Relaxed crystal structures

Ag2Hg7P8Br6 (C2/m), relaxed in r2SCAN:
{"group": "C2/m", "cell": {"a": 12.942, "b": 11.006, "c": 8.175, "beta": 101.17}, "sites": [["Ag", "4e", 0.25, 0.25, 0], ["Hg", "2c", 0, 0, 0.5], ["Hg", "4i", 0.2724, 0, 0.3699], ["Hg", "8j", 0.0513, 0.3186, 0.264], ["P", "4i", 0.0861, 0, 0.2461], ["P", "4i", 0.4366, 0, 0.568], ["P", "8j", 0.0808, 0.157, 0.0764], ["Br", "4i", 0.3549, 0, 0.0422], ["Br", "8j", 0.1574, 0.2058, 0.6481]]}

AgHg2AsBr2 (I-42d), relaxed in r2SCAN:
{"group": "I-42d", "cell": {"a": 8.575, "c": 10.086}, "sites": [["As", "4a", 0, 0, 0], ["Ag", "4b", 0, 0, 0.5], ["Hg", "8d", 0.9828, 0.25, 0.125], ["Br", "8d", 0.3726, 0.25, 0.125]]}

AgHg2AsCl2 (I-42d), relaxed in r2SCAN:
{"group": "I-42d", "cell": {"a": 8.429, "c": 9.878}, "sites": [["As", "4a", 0, 0, 0], ["Ag", "4b", 0, 0, 0.5], ["Hg", "8d", 0.9727, 0.25, 0.125], ["Cl", "8d", 0.3785, 0.25, 0.125]]}

AgHg2SbI2 (I-42d), relaxed in r2SCAN:
{"group": "I-42d", "cell": {"a": 9.158, "c": 10.662}, "sites": [["Sb", "4a", 0, 0, 0], ["Ag", "4b", 0, 0, 0.5], ["Hg", "8d", 0.9613, 0.25, 0.125], ["I", "8d", 0.3761, 0.25, 0.125]]}

AgHg2SbBr2 (I-42d), relaxed in r2SCAN:
{"group": "I-42d", "cell": {"a": 8.954, "c": 10.215}, "sites": [["Sb", "4a", 0, 0, 0], ["Ag", "4b", 0, 0, 0.5], ["Hg", "8d", 0.9346, 0.25, 0.125], ["Br", "8d", 0.3847, 0.25, 0.125]]}

Ag2Hg9Sb4I8 (P-4), relaxed in r2SCAN:
{"group": "P-4", "cell": {"a": 9.183, "c": 10.657}, "sites": [["Sb", "1a", 0, 0, 0], ["Sb", "1d", 0.5, 0.5, 0.5], ["Sb", "2g", 0, 0.5, 0.2499], ["Hg", "4h", 0.9675, 0.2547, 0.1182], ["Hg", "4h", 0.4551, 0.7425, 0.6354], ["Hg", "1b", 0, 0, 0.5], ["Ag", "2g", 0, 0.5, 0.7793], ["I", "4h", 0.3748, 0.2507, 0.1314], ["I", "4h", 0.8776, 0.7519, 0.6238]]}

AgHg2AsBr2 (P21), relaxed in r2SCAN:
{"group": "P2_1", "cell": {"a": 7.763, "b": 12.719, "c": 7.881, "beta": 111.55}, "sites": [["As", "2a", 0.2922, 0.06, 0.7524], ["As", "2a", 0.3436, 0.4401, 0.6135], ["Hg", "2a", 0.3137, 0.2496, 0.6782], ["Hg", "2a", 0.4935, 1.0176, 0.0756], ["Hg", "2a", -0.0414, 0.0089, 0.6112], ["Hg", "2a", 0.4557, 0.9758, 0.5674], ["Ag", "2a", 0.5494, 0.2352, 0.377], ["Ag", "2a", -0.0359, 0.2944, 0.0188], ["Br", "2a", 0.2201, 0.1584, 0.2506], ["Br", "2a", 0.6493, 0.2667, 0.0785], ["Br", "2a", 0.8608, 0.261, 0.6451], ["Br", "2a", 0.164, 0.4701, 0.0737]]}

AgHg2AsBr2 (Pna21), relaxed in r2SCAN:
{"group": "Pna2_1", "cell": {"a": 8.028, "b": 12.209, "c": 7.304}, "sites": [["Ag", "4a", 0.0174, 0.1396, 0], ["Br", "4a", 0.3242, 0.2042, 0.865], ["Br", "4a", 0.1146, 0.0378, 0.3074], ["As", "4a", 0.578, 0.1299, 0.3789], ["Hg", "4a", 0.353, 0.2724, 0.3804], ["Hg", "4a", 0.5085, 0.9967, 0.627]]}
